Relaxed structures from a DFT study of an ordered monolayer of the aminosilane C6H17NSi (O-H* + R-SiMe2(NMe2) → O-SiMe2R* + HNMe2, R = ethyl) on α-cristobalite SiO2(101) with 4.9 single silanols per nm²; 2.45 molecules per nm², 2 per cell

They can include metastable forms, forms that only their symmetry keeps from distorting, and reference structures, such as a clean host or a free molecule. Many lattices were held, and may come from another functional. Learned potentials proposed many of the starting structures, and made any amorphous part.

A slab (8 C, 28 H, 32 O and 18 Si atoms), relaxed in rev-vdW-DF2 with the first 20 atoms held:
86
Lattice="7.4545 -6.3459 0 5.4021 6.3459 0 0 0 36" pbc="T T F"
H 10.807 -0.359 1
H 7.08 2.814 1
H 5.457 -2.989 1.474
H 1.73 0.184 1.474
O 9.588 -2.071 2.332
O 5.86 1.102 2.332
Si 10.316 -0.631 2.355
Si 6.589 2.542 2.355
Si 5.981 -2.879 2.843
Si 2.254 0.294 2.843
O 9.267 0.518 2.774
O 5.539 3.691 2.774
O 7.454 -3.53 2.898
O 3.727 -0.357 2.898
Si 8.959 -3.156 3.345
O 6.11 -1.333 3.29
Si 5.232 0.017 3.345
O 2.383 1.84 3.29
O 11.533 -0.595 3.414
O 7.806 2.577 3.414
O 5.013 -3.672 3.897
O 1.287 -0.495 3.895
Si 9.104 1.711 3.869
Si 5.38 4.886 3.873
O 8.984 -2.502 4.834
O 5.223 0.679 4.841
O 8.899 1.078 5.354
O 5.216 4.274 5.373
Si 8.457 -2.791 6.341
O 7.782 -4.271 6.373
O 4.049 -1.096 6.37
Si 4.725 0.385 6.363
O 7.365 -1.663 6.765
Si 9.574 1.209 6.834
O 11.055 0.54 6.863
O 3.638 1.486 6.875
Si 5.858 4.416 6.868
O 7.338 3.748 6.97
O 4.348 -3.578 7.255
O 0.617 -0.371 7.314
Si 7.138 -5.382 7.378
O 9.71 -2.676 7.372
Si 3.467 -2.217 7.394
O 5.993 0.488 7.381
Si 7.243 -0.445 7.85
O 8.619 0.423 7.893
Si 3.501 2.752 7.896
O 4.876 3.631 7.901
O 7.005 -4.821 8.91
O 3.619 -1.664 8.914
H 7.815 -4.596 9.403
O 7.005 -0.994 9.373
O 3.17 2.296 9.422
H 10.293 -1.058 9.546
H 6.103 -1.313 9.568
H 6.824 2.537 9.759
H 8.421 1.8 10.049
H 1.052 -0.76 10.261
H 4.436 5.083 10.255
C 7.713 2.562 10.413
Si 3.099 -2.089 10.456
C 10.813 -1.347 10.478
H 7.954 -2.796 10.681
H 2.414 0.214 10.797
Si 2.96 3.197 10.838
C 1.898 -0.746 10.973
H 5.352 -2.852 11.209
H 10.742 0.661 11.341
C 8.629 -3.306 11.386
H 7.4 2.257 11.426
H 8.312 -4.354 11.516
C 4.616 -2.107 11.558
H 5.109 -1.122 11.61
C 10.424 -0.364 11.594
H 9.333 -0.343 11.745
H 5.128 2.384 11.748
C 4.095 2.442 12.123
H 8.499 -2.812 12.364
C 1.391 -0.844 12.419
H 3.772 1.421 12.386
H 4.34 -2.389 12.588
H 10.892 -0.625 12.559
H 6.27 4.55 12.602
H 0.682 -0.035 12.664
H 2.22 -0.781 13.143
H 4.096 3.039 13.05

A slab (8 C, 28 H, 32 O and 18 Si atoms), relaxed in rev-vdW-DF2 with the first 20 atoms held:
86
Lattice="9.1294 3.173 0 1.6749 9.5189 0 0 0 36" pbc="T T F"
H 7.08 2.814 1
H 3.353 5.987 1
H 7.132 6.53 1.474
H 3.405 9.703 1.474
O 2.133 4.275 2.332
O 7.535 10.621 2.332
Si 6.589 2.542 2.355
Si 2.862 5.715 2.355
O 5.539 3.691 2.774
Si 7.656 6.64 2.843
O 1.812 6.864 2.774
Si 3.929 9.813 2.843
O 9.129 5.989 2.898
O 5.402 9.162 2.898
O 2.383 1.84 3.29
Si 1.505 3.19 3.345
O 7.785 8.186 3.29
Si 6.907 9.536 3.345
O 4.078 5.75 3.414
O 9.481 12.096 3.414
Si 5.374 4.886 3.866
O 6.689 5.844 3.895
Si 1.653 8.061 3.883
O 2.962 9.022 3.894
O 1.577 3.805 4.849
O 6.887 10.2 4.838
O 5.128 4.268 5.347
O 1.472 7.499 5.405
Si 0.891 3.548 6.294
O 9.234 5.29 6.263
O 5.458 8.53 6.293
Si 6.247 9.957 6.313
O 8.979 7.945 6.561
O 3.561 1.636 6.742
Si 5.676 4.496 6.863
O 7.133 3.794 7.038
Si 1.964 7.674 6.959
O 5.878 6.074 7.188
O 3.44 7.036 7.198
Si 8.651 4.271 7.399
Si 5.002 7.43 7.415
O 2.068 9.239 7.406
O 7.455 9.955 7.41
O 1.998 3.589 7.492
Si 8.755 9.042 7.746
Si 3.357 2.776 7.901
O 4.628 3.808 7.899
O 10.043 10.027 7.907
O 8.73 5.06 8.82
O 5.261 8.002 8.927
O 8.383 8.233 9.135
H 8.737 7.321 9.183
H 6.205 8.127 9.169
O 3.186 2.157 9.384
H 6.186 2.232 9.602
H 5.995 4.437 10.151
H 10.159 11.838 10.19
H 7.674 10.114 10.279
Si 8.462 4.763 10.46
H 2.645 9.289 10.471
C 7.5 11.182 10.472
H 6.391 6.109 10.597
Si 4.021 1.981 10.835
C 6.647 5.053 10.785
C 10.73 12.539 10.823
H 1.251 3.108 10.877
H 4.879 9.183 11.062
H 3.868 4.453 11.275
H 8.113 11.457 11.343
C 9.431 6.069 11.388
H 8.869 7.012 11.475
H 6.4 4.84 11.837
C 5.003 10.025 11.764
C 3.788 3.532 11.873
H 3.993 10.277 12.128
C 10.63 12.115 12.296
H 0.534 2.56 12.412
H 2.811 3.538 12.377
H 1.835 7.901 12.439
H 6.889 9.286 12.616
H 4.563 3.578 12.656
H 9.597 12.182 12.676
H 2.121 9.575 12.95
C 5.888 9.603 12.951
H 5.445 8.759 13.503
H 6.029 10.426 13.672

A slab (8 C, 28 H, 32 O and 18 Si atoms), relaxed in rev-vdW-DF2 with the first 20 atoms held:
86
Lattice="7.4545 -6.3459 0 5.4021 6.3459 0 0 0 36" pbc="T T F"
H 10.807 -0.359 1
H 7.08 2.814 1
H 5.457 -2.989 1.474
H 1.73 0.184 1.474
O 9.588 -2.071 2.332
O 5.86 1.102 2.332
Si 10.316 -0.631 2.355
Si 6.589 2.542 2.355
Si 5.981 -2.879 2.843
Si 2.254 0.294 2.843
O 9.267 0.518 2.774
O 5.539 3.691 2.774
O 7.454 -3.53 2.898
O 3.727 -0.357 2.898
Si 8.959 -3.156 3.345
O 6.11 -1.333 3.29
Si 5.232 0.017 3.345
O 2.383 1.84 3.29
O 11.533 -0.595 3.414
O 7.806 2.577 3.414
O 5.013 -3.67 3.896
O 1.286 -0.495 3.895
Si 9.105 1.712 3.868
Si 5.38 4.886 3.874
O 8.977 -2.493 4.827
O 5.217 0.671 4.846
O 8.909 1.081 5.353
O 5.221 4.27 5.373
Si 8.446 -2.777 6.333
O 7.78 -4.262 6.368
O 4.023 -1.084 6.391
Si 4.711 0.39 6.369
O 7.351 -1.652 6.756
Si 9.575 1.22 6.836
O 11.057 0.555 6.886
O 3.627 1.502 6.868
Si 5.854 4.416 6.873
O 7.33 3.743 6.994
O 4.346 -3.567 7.255
O 0.618 -0.368 7.306
Si 7.149 -5.373 7.38
O 9.705 -2.648 7.354
Si 3.458 -2.214 7.414
O 5.975 0.488 7.393
Si 7.237 -0.438 7.847
O 8.608 0.437 7.884
Si 3.481 2.769 7.887
O 4.863 3.639 7.904
O 7.055 -4.809 8.915
O 3.616 -1.674 8.938
H 7.884 -4.641 9.399
O 7.029 -0.989 9.374
O 3.112 2.317 9.406
H 6.139 -1.33 9.583
H 11.596 -1.184 9.827
H 9.851 -0.95 9.827
H 7.174 2.296 10.021
H 8.879 1.864 10.061
H 6.284 5.21 10.307
Si 3.174 -2.078 10.508
C 10.693 -1.298 10.451
C 8.11 2.452 10.592
H 7.952 -2.921 10.836
H 2.066 0.095 10.81
Si 2.974 3.225 10.829
C 1.753 -0.951 10.957
H 5.485 -2.438 11.414
H 10.95 0.646 11.418
C 8.7 -3.366 11.513
H 5.04 -0.704 11.471
C 4.659 -1.731 11.602
H 5.273 2.687 11.563
H 8.445 -4.423 11.698
C 10.819 -0.412 11.701
H 1.433 -1.074 12.005
H 7.618 0.868 12.025
C 7.957 1.918 12.028
C 4.27 2.551 11.995
H 4.124 1.472 12.173
H 11.688 -0.697 12.316
H 9.923 -0.476 12.34
H 8.61 -2.839 12.478
H 8.916 1.953 12.569
H 7.227 2.498 12.614
H 4.381 -1.842 12.663
H 4.246 3.06 12.972

A slab (8 H, 32 O and 16 Si atoms), relaxed in rev-vdW-DF2 with the first 20 atoms held:
56
Lattice="7.4545 -6.3459 0 5.4021 6.3459 0 0 0 36" pbc="T T F"
H 10.807 -0.359 1
H 7.08 2.814 1
H 5.457 -2.989 1.474
H 1.73 0.184 1.474
O 9.588 -2.071 2.332
O 5.86 1.102 2.332
Si 10.316 -0.631 2.355
Si 6.589 2.542 2.355
Si 5.981 -2.879 2.843
Si 2.254 0.294 2.843
O 9.267 0.518 2.774
O 5.539 3.691 2.774
O 7.454 -3.53 2.898
O 3.727 -0.357 2.898
Si 8.959 -3.156 3.345
O 6.11 -1.333 3.29
Si 5.232 0.017 3.345
O 2.383 1.84 3.29
O 11.533 -0.595 3.414
O 7.806 2.577 3.414
O 5.015 -3.671 3.895
O 1.287 -0.498 3.895
Si 9.106 1.714 3.88
Si 5.378 4.886 3.879
O 8.972 -2.506 4.836
O 5.247 0.668 4.835
O 8.906 1.143 5.394
O 5.174 4.308 5.39
O 7.5 -4.182 6.269
Si 8.279 -2.745 6.281
O 3.77 -1.009 6.263
Si 4.551 0.427 6.278
O 7.243 -1.532 6.603
O 3.512 1.639 6.595
Si 9.378 1.346 6.948
Si 5.647 4.511 6.943
O 10.852 0.715 7.208
O 7.123 3.881 7.197
O 4.122 -3.426 7.339
O 0.392 -0.261 7.329
Si 7.003 -5.22 7.439
O 9.436 -2.7 7.432
Si 3.27 -2.043 7.434
O 5.705 0.473 7.431
Si 7.018 -0.425 7.787
Si 3.291 2.741 7.784
O 8.309 0.563 7.902
O 4.583 3.727 7.901
O 7.243 -4.509 8.903
O 3.495 -1.314 8.893
H 8.167 -4.542 9.236
H 4.41 -1.361 9.248
O 6.635 -1.181 9.196
O 2.906 1.974 9.188
H 6.997 -2.076 9.349
H 3.248 1.067 9.32
